Relaxed structures from a DFT study of these cases:
- Hf in place of one Rh atom 0.5 Å below the Si-terminated MnP-type RhSi(011) surface; axes b < a < c
- Hf in place of one Rh atom 0.8 Å below the Si-terminated MnP-type RhSi(011) surface; axes b < a < c
- Hf in place of one Rh atom 3.3 Å below the Si-terminated MnP-type RhSi(011) surface; axes b < a < c

They can include metastable forms, forms that only their symmetry keeps from distorting, and reference structures, such as a clean host or a free molecule. Many lattices were held, and may come from another functional. Learned potentials proposed many of the starting structures, and made any amorphous part.

A slab (1 Hf, 31 Rh and 32 Si atoms), relaxed in rev-vdW-DF2 with the first 20 atoms held:
64
Lattice="9.0261 0 0 -2.1576 8.7645 0 0 0 23.6" pbc="T T F"
Si 0.008 1.305 5.5
Si 6.682 4.062 5.5
Si 3.442 5.688 5.5
Si 1.09 8.444 5.5
Rh -0.078 3.615 6.226
Rh 4.418 3.594 6.226
Rh -1.174 7.976 6.226
Rh 3.356 7.998 6.226
Rh 2.271 1.739 6.491
Rh 6.801 1.761 6.491
Rh 1.209 6.143 6.491
Rh 5.705 6.121 6.491
Si 4.537 1.292 7.217
Si 2.185 4.05 7.217
Si -1.054 5.675 7.217
Si 5.619 8.432 7.217
Si 1.077 0.468 8.293
Si 7.751 3.225 8.293
Si 4.511 4.85 8.293
Si 2.159 7.607 8.293
Rh 5.501 2.732 9.058
Rh 1.014 2.769 9.06
Rh -0.08 7.109 9.063
Rh 4.442 7.152 9.051
Rh 3.345 0.879 9.285
Rh 7.895 0.919 9.27
Rh 2.306 5.293 9.296
Rh 6.787 5.259 9.277
Si 5.622 0.446 10.011
Si 3.27 3.185 10.024
Si 0.034 4.824 10.014
Si 6.709 7.574 9.975
Si -0.178 2.371 11.108
Si 5.599 3.993 11.102
Si 3.22 6.753 11.092
Si 0.009 8.386 11.105
Rh 6.583 1.897 11.796
Rh 5.506 6.32 11.778
Rh 2.079 1.927 11.859
Rh 0.971 6.275 11.852
Rh 8.955 0.069 12.006
Rh 4.406 0.052 12.057
Rh 3.393 4.421 12.088
Rh 7.837 4.441 12.057
Si 1.108 3.968 12.796
Si -1.27 6.756 12.795
Si 4.53 8.381 12.764
Si 4.391 2.368 12.928
Si 4.318 5.914 13.819
Si 6.691 3.094 13.922
Si 0.912 1.403 13.954
Si 1.15 7.541 13.98
Rh 7.69 0.911 14.521
Rh 3.248 1.124 14.611
Rh 2.103 5.294 14.564
Rh 6.585 5.428 14.66
Rh -0.128 3.556 14.755
Rh -1.109 7.911 14.842
Rh 3.357 7.912 14.78
Si 5.499 1.408 15.418
Hf 4.573 3.822 15.426
Si -0.116 5.832 15.355
Si 5.618 7.454 15.392
Si 2.037 3.014 15.456

A slab (1 Hf, 31 Rh and 32 Si atoms), relaxed in rev-vdW-DF2 with the first 20 atoms held:
64
Lattice="9.0261 0 0 -2.1576 8.7645 0 0 0 23.6" pbc="T T F"
Si 0.008 1.305 5.5
Si 6.682 4.062 5.5
Si 3.442 5.688 5.5
Si 1.09 8.444 5.5
Rh -0.078 3.615 6.226
Rh 4.418 3.594 6.226
Rh -1.174 7.976 6.226
Rh 3.356 7.998 6.226
Rh 2.271 1.739 6.491
Rh 6.801 1.761 6.491
Rh 1.209 6.143 6.491
Rh 5.705 6.121 6.491
Si 4.537 1.292 7.217
Si 2.185 4.05 7.217
Si -1.054 5.675 7.217
Si 5.619 8.432 7.217
Si 1.077 0.468 8.293
Si 7.751 3.225 8.293
Si 4.511 4.85 8.293
Si 2.159 7.607 8.293
Rh 4.437 7.157 9.032
Rh 5.5 2.731 9.061
Rh 1.008 2.768 9.068
Rh -0.079 7.11 9.059
Rh 3.349 0.875 9.28
Rh 7.893 0.919 9.287
Rh 2.297 5.29 9.297
Rh 6.787 5.257 9.253
Si 5.624 0.445 10.008
Si 3.261 3.19 10.032
Si 0.022 4.831 10.019
Si 6.728 7.582 9.962
Si -0.198 2.368 11.112
Si 5.595 3.983 11.099
Si 3.206 6.735 11.091
Si 0.009 8.348 11.118
Rh 5.512 6.317 11.657
Rh 2.081 1.914 11.82
Rh 6.57 1.904 11.855
Rh 0.962 6.26 11.891
Rh 4.427 0.015 12.041
Rh 8.968 0.064 12.018
Rh 7.831 4.434 12.073
Rh 3.348 4.472 12.156
Si 4.566 8.345 12.74
Si 4.338 2.325 12.787
Si 1.076 3.943 12.791
Si -1.321 6.714 12.862
Si 4.628 5.813 13.785
Si 0.941 1.481 13.965
Si 6.836 3.145 14.021
Si 1.093 7.48 14.01
Rh 3.287 1.012 14.548
Rh 7.679 0.957 14.526
Rh 4.462 3.558 14.786
Rh 6.752 5.395 14.759
Rh 3.436 7.824 14.754
Rh -1.174 8.009 14.836
Rh 0.129 3.585 14.905
Hf 2.303 5.334 14.941
Si 5.492 1.43 15.32
Si 5.648 7.45 15.407
Si -0.157 5.955 15.512
Si 2.269 2.762 15.698

A slab (1 Hf, 31 Rh and 32 Si atoms), relaxed in rev-vdW-DF2 with the first 20 atoms held:
64
Lattice="9.0261 0 0 -2.1576 8.7645 0 0 0 23.6" pbc="T T F"
Si 0.008 1.305 5.5
Si 6.682 4.062 5.5
Si 3.442 5.688 5.5
Si 1.09 8.444 5.5
Rh -0.078 3.615 6.226
Rh 4.418 3.594 6.226
Rh -1.174 7.976 6.226
Rh 3.356 7.998 6.226
Rh 2.271 1.739 6.491
Rh 6.801 1.761 6.491
Rh 1.209 6.143 6.491
Rh 5.705 6.121 6.491
Si 4.537 1.292 7.217
Si 2.185 4.05 7.217
Si -1.054 5.675 7.217
Si 5.619 8.432 7.217
Si 1.077 0.468 8.293
Si 7.751 3.225 8.293
Si 4.511 4.85 8.293
Si 2.159 7.607 8.293
Rh 1.019 2.761 9.043
Rh -0.104 7.129 9.007
Rh 5.509 2.736 9.075
Rh 4.446 7.155 9.074
Rh 3.35 0.888 9.271
Rh 7.894 0.909 9.29
Rh 2.32 5.291 9.258
Rh 6.776 5.268 9.277
Si 0.039 4.815 9.923
Si 5.618 0.447 10.034
Si 3.281 3.21 10.028
Si 6.715 7.577 10.041
Si -0.177 2.32 11.078
Si 5.611 4.005 11.125
Si 3.298 6.744 11.145
Si 0.048 8.357 11.112
Rh 0.982 6.238 11.673
Rh 2.15 1.901 11.819
Rh 6.597 1.903 11.865
Rh 5.564 6.31 11.874
Rh 7.871 4.436 11.989
Rh 4.46 0.006 12.06
Rh -0.008 0.064 12.097
Rh 3.369 4.487 12.169
Si 1.08 3.869 12.648
Si 4.374 2.321 12.803
Si -1.133 6.729 12.833
Si 4.552 8.371 12.861
Si 1.024 1.506 13.977
Si 6.962 3.207 13.952
Si 4.484 5.859 14.031
Hf 1.735 6.076 14.125
Rh 7.799 1.001 14.579
Rh 6.81 5.494 14.656
Rh 3.283 1.109 14.754
Rh 4.554 3.61 14.777
Rh 0.2 3.811 14.84
Rh -0.942 7.989 14.815
Rh 3.485 7.937 15.028
Si 5.613 1.561 15.303
Si 2.359 3.202 15.385
Si 5.806 7.538 15.388
Si -0.303 5.896 15.993
Si 1.167 7.906 16.04

A slab (1 Hf, 31 Rh and 32 Si atoms), relaxed in rev-vdW-DF2 with the first 20 atoms held:
64
Lattice="9.0261 0 0 -2.1576 8.7645 0 0 0 23.6" pbc="T T F"
Si 0.008 1.305 5.5
Si 6.682 4.062 5.5
Si 3.442 5.688 5.5
Si 1.09 8.444 5.5
Rh -0.078 3.615 6.226
Rh 4.418 3.594 6.226
Rh -1.174 7.976 6.226
Rh 3.356 7.998 6.226
Rh 2.271 1.739 6.491
Rh 6.801 1.761 6.491
Rh 1.209 6.143 6.491
Rh 5.705 6.121 6.491
Si 4.537 1.292 7.217
Si 2.185 4.05 7.217
Si -1.054 5.675 7.217
Si 5.619 8.432 7.217
Si 1.077 0.468 8.293
Si 7.751 3.225 8.293
Si 4.511 4.85 8.293
Si 2.159 7.607 8.293
Rh -0.092 7.1 9.007
Rh 5.505 2.727 9.071
Rh 1.025 2.763 9.058
Rh 4.445 7.15 9.055
Rh 3.374 0.864 9.311
Rh 7.88 0.927 9.306
Rh 2.312 5.303 9.268
Rh 6.791 5.253 9.287
Si 3.291 3.195 9.991
Si 0.055 4.823 10.002
Si 6.679 7.571 10.009
Si 5.612 0.439 10.137
Si -0.081 8.368 10.976
Si -0.22 2.353 11.107
Si 5.616 4.003 11.102
Si 3.286 6.815 11.135
Rh 2.149 1.93 11.772
Rh 0.991 6.291 11.802
Rh 6.507 1.887 11.924
Rh 5.606 6.288 11.86
Rh 7.881 4.397 12.032
Rh 3.345 4.519 12.008
Rh -0.01 0.103 12.059
Hf 1.94 8.67 12.722
Si 1.14 4.014 12.76
Si -1.148 6.754 12.791
Si 4.644 8.345 12.777
Si 4.329 2.564 12.902
Si 1.117 1.47 13.959
Si 6.825 3.181 13.985
Si 4.406 5.836 13.952
Rh 7.794 0.985 14.536
Rh 6.734 5.497 14.547
Rh 2.146 5.462 14.553
Rh 0.065 3.541 14.77
Rh -0.966 8.005 14.816
Rh 3.354 1.105 15.043
Rh 4.567 3.615 14.975
Rh 3.533 7.96 14.953
Si -0.136 5.779 15.301
Si 5.669 1.549 15.434
Si 5.826 7.518 15.352
Si 2.284 3.235 15.469
Si 1.31 7.576 15.495

A slab (1 Hf, 31 Rh and 32 Si atoms), relaxed in rev-vdW-DF2 with the first 20 atoms held:
64
Lattice="9.0261 0 0 -2.1576 8.7645 0 0 0 23.6" pbc="T T F"
Si 0.008 1.305 5.5
Si 6.682 4.062 5.5
Si 3.442 5.688 5.5
Si 1.09 8.444 5.5
Rh -0.078 3.615 6.226
Rh 4.418 3.594 6.226
Rh -1.174 7.976 6.226
Rh 3.356 7.998 6.226
Rh 2.271 1.739 6.491
Rh 6.801 1.761 6.491
Rh 1.209 6.143 6.491
Rh 5.705 6.121 6.491
Si 4.537 1.292 7.217
Si 2.185 4.05 7.217
Si -1.054 5.675 7.217
Si 5.619 8.432 7.217
Si 1.077 0.468 8.293
Si 7.751 3.225 8.293
Si 4.511 4.85 8.293
Si 2.159 7.607 8.293
Rh -0.104 7.105 9.006
Rh 4.466 7.146 8.977
Rh 5.499 2.727 9.09
Rh 1.028 2.769 9.083
Rh 3.365 0.853 9.336
Rh 7.91 0.937 9.29
Rh 2.304 5.315 9.283
Rh 6.782 5.254 9.281
Si 5.695 0.42 10.015
Si 3.273 3.189 10.023
Si 6.654 7.549 10.013
Si 0.051 4.844 10.051
Si -0.149 8.349 10.996
Si -0.209 2.385 11.136
Si 5.637 4.004 11.114
Si 3.334 6.812 11.093
Rh 2.154 1.929 11.872
Rh 5.617 6.251 11.901
Rh 0.993 6.413 11.892
Rh 8.975 0.117 12.041
Rh 6.508 1.931 11.953
Rh 3.29 4.556 12.002
Rh 7.918 4.431 12.096
Hf 4.276 0.17 12.268
Si 4.648 8.284 12.77
Si 1.112 4.012 12.892
Si -1.212 6.749 12.877
Si 4.349 2.716 12.988
Si 0.997 1.381 14.009
Si 4.41 5.661 14.022
Si 6.854 3.108 14.065
Si 1.16 7.325 14.21
Rh 7.746 0.871 14.563
Rh 3.333 0.978 14.649
Rh 2.179 5.231 14.739
Rh 6.757 5.387 14.685
Rh 3.417 7.836 14.785
Rh 0.046 3.449 14.933
Rh -1.044 7.894 14.938
Rh 4.591 3.487 15.141
Si 5.704 7.394 15.33
Si 5.584 1.363 15.38
Si 2.298 2.99 15.493
Si -0.092 5.728 15.533
